Relaxed structures: I4/mmm TiAl3(101) on Pmn21 Cu2CdSiS4(010)

5 cells of TiAl3(101) on 2 of Cu2CdSiS4(010), with [1-3-1] along [100]; the film is strained by +3.1% and +2.5% in the plane and −1.3% along its normal. The learned potential PET-MAD placed the film on the substrate, for up to three pairs of terminations. DFT then relaxed up to 6 Å on each side of the interface, with the rest of the substrate held and the rest of the film rigid, and the same atoms of each slab alone.

The interface (60 Al, 16 Cd, 32 Cu, 64 S, 16 Si and 20 Ti atoms), relaxed in r2SCAN+rVV10:
208
Lattice="0 7.5793 0 -12.447 0 0 0 0 51.2" pbc="T T F"
S -11.631 1.709 6.672
S -5.407 1.709 6.672
S -11.627 5.879 6.671
S -5.404 5.879 6.671
Cu -9.551 1.845 7.412
Cu -3.327 1.845 7.412
Cu -9.55 5.731 7.417
Cu -3.327 5.731 7.417
S -8.306 7.578 7.421
S -2.083 7.578 7.421
Si -12.382 0.003 7.692
Si -6.158 0.003 7.692
Cd -12.331 3.796 7.926
Cd -6.108 3.796 7.926
S -8.683 3.788 8.081
S -2.46 3.788 8.081
S -11.865 0.005 9.799
Cd -9.312 0.001 9.83
S -5.641 0.005 9.799
Cd -3.089 0.001 9.83
Si -9.292 3.791 10.138
Si -3.068 3.791 10.138
S -11.422 3.792 10.307
S -5.199 3.792 10.307
Cu -12.436 1.859 10.988
Cu -6.212 1.859 10.988
Cu -12.437 5.728 10.986
Cu -6.214 5.728 10.986
S -8.486 2.068 11.118
S -2.263 2.068 11.118
S -8.487 5.515 11.116
S -2.263 5.515 11.116
S -11.607 1.698 13.139
S -5.383 1.698 13.139
S -11.607 5.881 13.139
S -5.383 5.881 13.139
Cu -9.338 1.911 13.248
Cu -3.114 1.911 13.248
Cu -9.338 5.668 13.248
Cu -3.114 5.668 13.248
S -8.313 0 13.979
S -2.09 0 13.979
Si -12.405 0 14.164
Si -6.181 0 14.164
Cd -12.428 3.79 14.352
S -8.74 3.79 14.423
Cd -6.205 3.79 14.352
S -2.517 3.79 14.423
S -11.852 0 16.233
S -5.629 0 16.233
Cd -9.317 0 16.303
Cd -3.093 0 16.303
Si -9.293 3.79 16.492
Si -3.07 3.79 16.492
S -11.425 3.79 16.677
S -5.202 3.79 16.677
Cu -6.226 1.879 17.408
Cu -0.003 1.879 17.408
Cu -6.226 5.7 17.408
Cu -0.003 5.7 17.408
S -8.495 2.091 17.517
S -2.271 2.091 17.517
S -8.495 5.488 17.517
S -2.271 5.488 17.517
S -11.607 1.698 19.553
S -5.383 1.698 19.553
S -11.607 5.881 19.553
S -5.383 5.881 19.553
Cu -9.338 1.911 19.663
Cu -3.114 1.911 19.663
Cu -9.338 5.668 19.663
Cu -3.114 5.668 19.663
S -8.313 0 20.394
S -2.09 0 20.394
Si -12.405 0 20.579
Si -6.181 0 20.579
Cd -12.428 3.79 20.767
S -8.74 3.79 20.838
Cd -6.205 3.79 20.767
S -2.517 3.79 20.838
S -11.852 0 22.648
S -5.629 0 22.648
Cd -9.317 0 22.718
Cd -3.093 0 22.718
Si -9.293 3.79 22.907
Si -3.07 3.79 22.907
S -11.425 3.79 23.092
S -5.202 3.79 23.092
Cu -6.226 1.879 23.823
Cu -0.003 1.879 23.823
Cu -6.226 5.7 23.823
Cu -0.003 5.7 23.823
S -8.495 2.091 23.932
S -2.271 2.091 23.932
S -8.495 5.488 23.932
S -2.271 5.488 23.932
S -11.546 1.687 25.912
S -5.371 1.68 25.909
S -11.563 5.824 25.982
S -5.38 5.912 25.952
Cu -9.259 1.803 26.109
Cu -3.119 1.974 26.076
Cu -3.132 5.543 26.079
Cu -9.264 5.79 26.114
S -2.105 7.54 26.506
Si -12.434 7.56 26.861
Si -6.222 0.025 27.009
Cd -6.192 3.774 26.989
S -8.333 0.011 27.15
S -8.677 3.807 27.237
Cd -12.196 3.705 27.334
S -2.354 3.759 27.303
Cd -2.878 0.083 28.842
S -12.27 0.318 28.925
S -5.396 0.213 28.962
Si -3.062 3.818 29.309
Si -8.881 3.919 29.359
S -5.159 3.976 29.355
S -11.011 3.921 29.637
Cd -10.118 7.527 30.133
Cu -5.785 5.985 30.323
S -2.235 5.514 30.439
S -2.618 2.053 30.489
S -7.831 2.406 30.525
S -8.127 5.608 30.46
Cu -0.301 6.778 31.049
Cu -5.81 0.742 31.416
Cu -10.987 2.437 31.397
Al -5.812 3.429 31.74
Al -0.858 1.926 32.019
Al -11.05 5.102 31.975
Al -3.869 6.558 31.995
Al -8.513 0.631 32.145
Ti -8.681 3.463 32.705
Ti -1.327 4.847 32.747
Ti -11.221 0.236 32.824
Ti -3.763 1.75 32.77
Ti -6.479 6.173 32.786
Al -1.707 7.523 33.532
Al -4.135 4.497 33.64
Al -6.564 1.541 33.664
Al -11.58 3.123 33.653
Al -9.198 6.086 33.683
Al -1.944 2.791 34.434
Al -9.471 1.393 34.533
Al -6.929 4.261 34.512
Al -11.983 5.873 34.539
Al -4.535 7.339 34.52
Al -12.272 1.044 35.299
Al -2.306 5.588 35.336
Al -7.287 7.102 35.344
Al -4.749 2.525 35.351
Al -9.75 4.086 35.37
Ti -2.624 0.786 36.181
Ti -7.584 2.309 36.232
Ti -0.14 3.823 36.202
Ti -5.11 5.314 36.206
Ti -10.092 6.871 36.221
Al -5.428 0.526 37.07
Al -10.421 2.063 37.08
Al -2.925 3.571 37.068
Al -7.912 5.093 37.078
Al -0.458 6.607 37.072
Al -8.238 0.296 37.928
Al -0.77 1.812 37.928
Al -5.749 3.328 37.928
Al -10.727 4.844 37.928
Al -3.259 6.36 37.928
Al -11.033 0.038 38.776
Al -3.565 1.554 38.776
Al -8.544 3.07 38.776
Al -1.076 4.585 38.776
Al -6.054 6.101 38.776
Ti -6.369 1.304 39.646
Ti -11.347 2.82 39.646
Ti -3.879 4.336 39.646
Ti -8.858 5.851 39.646
Ti -1.39 7.367 39.646
Al -9.195 1.071 40.497
Al -1.727 2.587 40.497
Al -6.705 4.103 40.497
Al -11.684 5.619 40.497
Al -4.216 7.135 40.497
Al -11.979 0.808 41.343
Al -4.511 2.323 41.343
Al -9.49 3.839 41.343
Al -2.021 5.355 41.343
Al -7 6.871 41.343
Al -2.336 0.557 42.143
Al -7.314 2.073 42.143
Al -12.293 3.589 42.143
Al -4.825 5.105 42.143
Al -9.804 6.621 42.143
Ti -5.168 0.329 43.107
Ti -10.147 1.845 43.107
Ti -2.678 3.36 43.107
Ti -7.657 4.876 43.107
Ti -0.189 6.392 43.107
Al -7.903 0.019 43.904
Al -0.435 1.535 43.904
Al -5.414 3.051 43.904
Al -10.393 4.567 43.904
Al -2.925 6.082 43.904
Al -2.966 1.066 44.63
Al -7.944 2.582 44.63
Al -0.476 4.098 44.63
Al -5.455 5.614 44.63
Al -10.434 7.13 44.63

The strained slab of I4/mmm TiAl3(101) alone (60 Al and 20 Ti atoms), relaxed in r2SCAN+rVV10:
80
Lattice="0 7.5793 0 -12.447 0 0 0 0 25.6" pbc="T T F"
Al -8.571 0.623 6.475
Al -1.103 2.139 6.475
Al -6.082 3.655 6.474
Al -11.061 5.17 6.474
Al -3.593 6.687 6.474
Ti -11.273 0.283 7.21
Ti -3.806 1.799 7.211
Ti -8.784 3.315 7.21
Ti -1.316 4.831 7.211
Ti -6.295 6.346 7.21
Al -1.637 0.03 8.008
Al -6.616 1.546 8.008
Al -11.595 3.062 8.008
Al -4.127 4.577 8.008
Al -9.106 6.093 8.008
Al -9.478 1.346 8.951
Al -2.01 2.862 8.951
Al -6.988 4.378 8.951
Al -11.967 5.894 8.951
Al -4.499 7.41 8.951
Al -12.253 1.07 9.771
Al -4.785 2.586 9.771
Al -9.764 4.101 9.771
Al -2.296 5.617 9.771
Al -7.275 7.133 9.771
Ti -2.614 0.822 10.649
Ti -7.593 2.338 10.649
Ti -0.124 3.854 10.649
Ti -5.103 5.37 10.649
Ti -10.082 6.886 10.649
Al -5.426 0.575 11.516
Al -10.405 2.091 11.517
Al -2.937 3.607 11.517
Al -7.916 5.123 11.516
Al -0.447 6.638 11.516
Al -8.239 0.33 12.37
Al -0.77 1.846 12.37
Al -5.749 3.362 12.37
Al -10.728 4.878 12.37
Al -3.26 6.394 12.37
Al -11.034 0.072 13.218
Al -3.566 1.588 13.218
Al -8.544 3.104 13.218
Al -1.076 4.619 13.218
Al -6.055 6.135 13.218
Ti -6.369 1.338 14.087
Ti -11.348 2.854 14.087
Ti -3.88 4.37 14.087
Ti -8.859 5.886 14.087
Ti -1.39 7.401 14.087
Al -9.195 1.105 14.939
Al -1.727 2.621 14.939
Al -6.706 4.137 14.939
Al -11.685 5.653 14.939
Al -4.217 7.169 14.939
Al -11.98 0.842 15.784
Al -4.511 2.357 15.784
Al -9.49 3.873 15.784
Al -2.022 5.389 15.784
Al -7.001 6.905 15.784
Al -2.336 0.591 16.585
Al -7.315 2.107 16.585
Al -12.294 3.623 16.585
Al -4.825 5.139 16.585
Al -9.804 6.655 16.585
Ti -5.168 0.363 17.549
Ti -10.147 1.879 17.549
Ti -2.679 3.394 17.549
Ti -7.658 4.91 17.549
Ti -0.19 6.426 17.549
Al -7.904 0.053 18.346
Al -0.436 1.569 18.346
Al -5.415 3.085 18.346
Al -10.393 4.601 18.346
Al -2.925 6.116 18.346
Al -2.966 1.101 19.072
Al -7.945 2.616 19.072
Al -0.477 4.132 19.072
Al -5.456 5.648 19.072
Al -10.434 7.164 19.072

The interface (60 Al, 16 Cd, 32 Cu, 64 S, 16 Si and 20 Ti atoms), relaxed in r2SCAN+rVV10:
208
Lattice="0 7.5793 0 -12.447 0 0 0 0 51.2" pbc="T T F"
S -11.631 1.709 6.524
S -5.407 1.709 6.524
S -11.627 5.879 6.522
S -5.404 5.879 6.522
Cu -9.551 1.845 7.264
Cu -3.327 1.845 7.264
Cu -9.55 5.731 7.269
Cu -3.327 5.731 7.269
S -8.306 7.578 7.272
S -2.083 7.578 7.272
Si -12.382 0.003 7.543
Si -6.158 0.003 7.543
Cd -12.331 3.796 7.777
Cd -6.108 3.796 7.777
S -8.683 3.788 7.933
S -2.46 3.788 7.933
S -11.865 0.005 9.651
Cd -9.312 0.001 9.682
S -5.641 0.005 9.651
Cd -3.089 0.001 9.682
Si -9.292 3.791 9.989
Si -3.068 3.791 9.989
S -11.422 3.792 10.158
S -5.199 3.792 10.158
Cu -12.436 1.859 10.84
Cu -6.212 1.859 10.84
Cu -12.437 5.728 10.838
Cu -6.214 5.728 10.838
S -8.486 2.068 10.969
S -2.263 2.068 10.969
S -8.487 5.515 10.968
S -2.263 5.515 10.968
S -11.607 1.698 12.99
S -5.383 1.698 12.99
S -11.607 5.881 12.99
S -5.383 5.881 12.99
Cu -9.338 1.911 13.1
Cu -3.114 1.911 13.1
Cu -9.338 5.668 13.1
Cu -3.114 5.668 13.1
S -8.313 0 13.83
S -2.09 0 13.83
Si -12.405 0 14.016
Si -6.181 0 14.016
Cd -12.428 3.79 14.204
Cd -6.205 3.79 14.204
S -8.74 3.79 14.275
S -2.517 3.79 14.275
S -11.852 0 16.084
S -5.629 0 16.084
Cd -9.317 0 16.155
Cd -3.093 0 16.155
Si -9.293 3.79 16.343
Si -3.07 3.79 16.343
S -11.425 3.79 16.528
S -5.202 3.79 16.528
Cu -6.226 1.879 17.259
Cu -0.003 1.879 17.259
Cu -6.226 5.7 17.259
Cu -0.003 5.7 17.259
S -8.495 2.091 17.369
S -2.271 2.091 17.369
S -8.495 5.488 17.369
S -2.271 5.488 17.369
S -11.607 1.698 19.405
S -5.383 1.698 19.405
S -11.607 5.881 19.405
S -5.383 5.881 19.405
Cu -9.338 1.911 19.514
Cu -3.114 1.911 19.514
Cu -9.338 5.668 19.514
Cu -3.114 5.668 19.514
S -8.313 0 20.245
S -2.09 0 20.245
Si -12.405 0 20.43
Si -6.181 0 20.43
Cd -12.428 3.79 20.619
Cd -6.205 3.79 20.619
S -8.74 3.79 20.689
S -2.517 3.79 20.689
S -11.852 0 22.499
S -5.629 0 22.499
Cd -9.317 0 22.57
Cd -3.093 0 22.57
Si -9.293 3.79 22.758
Si -3.07 3.79 22.758
S -11.425 3.79 22.943
S -5.202 3.79 22.943
Cu -6.226 1.879 23.674
Cu -0.003 1.879 23.674
Cu -6.226 5.7 23.674
Cu -0.003 5.7 23.674
S -8.495 2.091 23.784
S -2.271 2.091 23.784
S -8.495 5.488 23.784
S -2.271 5.488 23.784
S -11.613 1.719 25.827
S -11.635 5.896 25.812
S -5.418 5.859 25.82
S -5.418 1.717 25.861
Cu -9.341 1.863 25.907
Cu -3.147 1.945 25.918
Cu -9.38 5.685 25.896
Cu -3.155 5.781 25.883
S -8.322 7.549 26.641
S -2.097 0.061 26.671
Si -12.405 0.024 26.864
Si -6.188 7.563 26.878
S -8.754 3.789 26.977
Cd -0.001 3.819 27.031
S -2.541 3.884 27.01
Cd -6.195 3.793 27.175
S -11.844 7.408 28.92
S -5.569 7.376 28.901
Si -9.274 3.541 29.019
Cd -9.35 7.218 28.955
Cd -3.103 7.536 28.991
Si -2.997 3.897 29.083
S -11.396 3.547 29.345
S -5.075 3.85 29.497
S -8.194 1.818 29.629
S -2.056 2.142 29.902
S -2.063 5.511 30.148
S -8.433 5.14 30.158
Cu -12.164 1.589 30.423
Cu -5.823 7.477 31.193
Cu -12.087 4.659 31.316
Cu -5.156 2.783 31.577
Al -7.516 1.523 31.878
Al -4.778 5.357 31.888
Al -2.406 2.556 32.146
Al -9.567 4.477 32.129
Al -11.931 7.376 32.091
Al -11.872 2.487 32.814
Al -1.894 5.431 32.779
Al -4.331 0.858 32.945
Al -6.929 3.961 33.011
Al -9.34 7.177 32.971
Ti -6.579 6.805 33.6
Ti -11.58 5.276 33.73
Ti -1.584 0.607 33.798
Ti -9.136 2.288 33.821
Ti -4.134 3.668 33.818
Al -3.75 6.429 34.539
Al -11.257 0.487 34.634
Al -6.266 1.94 34.617
Al -1.301 3.434 34.565
Al -8.749 5.071 34.632
Al -8.403 0.252 35.484
Al -3.455 1.686 35.489
Al -10.949 3.275 35.476
Al -5.94 4.788 35.481
Al -0.961 6.231 35.48
Al -0.673 1.464 36.331
Al -8.101 3.011 36.327
Al -3.139 4.478 36.317
Al -10.61 6.042 36.322
Al -5.621 7.519 36.295
Ti -10.295 1.242 37.183
Ti -5.315 2.731 37.194
Ti -0.348 4.247 37.196
Ti -7.804 5.782 37.188
Ti -2.823 7.264 37.177
Al -7.479 0.975 38.057
Al -2.5 2.491 38.057
Al -9.968 4.007 38.057
Al -4.989 5.523 38.057
Al -0.01 7.039 38.057
Al -4.678 0.727 38.909
Al -12.146 2.243 38.909
Al -7.167 3.759 38.909
Al -2.188 5.274 38.909
Al -9.657 6.79 38.909
Al -1.883 0.469 39.757
Al -9.351 1.984 39.757
Al -4.372 3.5 39.757
Al -11.84 5.016 39.757
Al -6.861 6.532 39.757
Ti -11.499 0.238 40.613
Ti -6.521 1.753 40.613
Ti -1.542 3.269 40.613
Ti -9.01 4.785 40.613
Ti -4.031 6.301 40.613
Al -3.707 1.511 41.486
Al -11.175 3.027 41.486
Al -6.196 4.543 41.486
Al -1.218 6.059 41.486
Al -8.686 7.575 41.486
Al -0.916 1.251 42.279
Al -8.385 2.767 42.279
Al -3.406 4.282 42.279
Al -10.874 5.798 42.279
Al -5.895 7.314 42.279
Al -10.495 1.053 43.232
Al -5.517 2.569 43.232
Al -0.538 4.085 43.232
Al -8.006 5.601 43.232
Al -3.027 7.117 43.232
Ti -7.696 0.795 44.011
Ti -2.717 2.311 44.011
Ti -10.185 3.827 44.011
Ti -5.207 5.343 44.011
Ti -0.228 6.859 44.011
Al -4.988 0.473 44.764
Al -0.009 1.988 44.764
Al -7.477 3.504 44.764
Al -2.498 5.02 44.764
Al -9.967 6.536 44.764

The strained slab of I4/mmm TiAl3(101) alone (60 Al and 20 Ti atoms), relaxed in r2SCAN+rVV10:
80
Lattice="0 7.5793 0 -12.447 0 0 0 0 25.6" pbc="T T F"
Al -6.847 1.493 6.489
Al -1.871 3.006 6.489
Al -9.339 4.523 6.489
Al -4.357 6.042 6.488
Al -11.823 7.559 6.488
Al -4.308 1.036 7.194
Al -11.778 2.553 7.194
Al -6.8 4.067 7.194
Al -1.82 5.581 7.194
Al -9.286 7.098 7.194
Ti -1.564 0.731 8.018
Ti -9.033 2.248 8.018
Ti -4.055 3.764 8.018
Ti -11.523 5.281 8.018
Ti -6.543 6.795 8.018
Al -11.187 0.499 8.981
Al -6.208 2.015 8.981
Al -1.229 3.531 8.981
Al -8.697 5.047 8.981
Al -3.719 6.563 8.981
Al -8.373 0.258 9.776
Al -3.394 1.774 9.776
Al -10.863 3.29 9.776
Al -5.884 4.805 9.776
Al -0.906 6.321 9.777
Al -0.615 1.5 10.635
Al -8.083 3.016 10.635
Al -3.104 4.532 10.635
Al -10.573 6.048 10.635
Al -5.594 7.563 10.635
Ti -10.249 1.26 11.502
Ti -5.27 2.775 11.502
Ti -0.291 4.291 11.502
Ti -7.76 5.807 11.502
Ti -2.781 7.323 11.502
Al -7.438 1.01 12.367
Al -2.459 2.526 12.367
Al -9.927 4.042 12.367
Al -4.949 5.558 12.367
Al -12.417 7.073 12.367
Al -4.637 0.762 13.219
Al -12.106 2.277 13.219
Al -7.127 3.793 13.219
Al -2.148 5.309 13.219
Al -9.616 6.825 13.219
Al -1.842 0.503 14.067
Al -9.31 2.019 14.067
Al -4.331 3.535 14.067
Al -11.8 5.051 14.067
Al -6.821 6.567 14.067
Ti -11.459 0.272 14.924
Ti -6.48 1.788 14.924
Ti -1.501 3.304 14.924
Ti -8.97 4.82 14.924
Ti -3.991 6.336 14.924
Al -8.645 0.03 15.796
Al -3.666 1.546 15.796
Al -11.135 3.062 15.796
Al -6.156 4.578 15.796
Al -1.177 6.093 15.796
Al -0.876 1.285 16.59
Al -8.344 2.801 16.59
Al -3.365 4.317 16.59
Al -10.834 5.833 16.59
Al -5.855 7.349 16.59
Al -10.455 1.088 17.542
Al -5.476 2.604 17.542
Al -0.497 4.12 17.542
Al -7.966 5.636 17.542
Al -2.987 7.152 17.542
Ti -7.656 0.83 18.321
Ti -2.677 2.346 18.321
Ti -10.145 3.862 18.321
Ti -5.166 5.378 18.321
Ti -0.187 6.894 18.321
Al -4.947 0.507 19.074
Al -12.416 2.023 19.074
Al -7.437 3.539 19.074
Al -2.458 5.055 19.074
Al -9.926 6.571 19.074
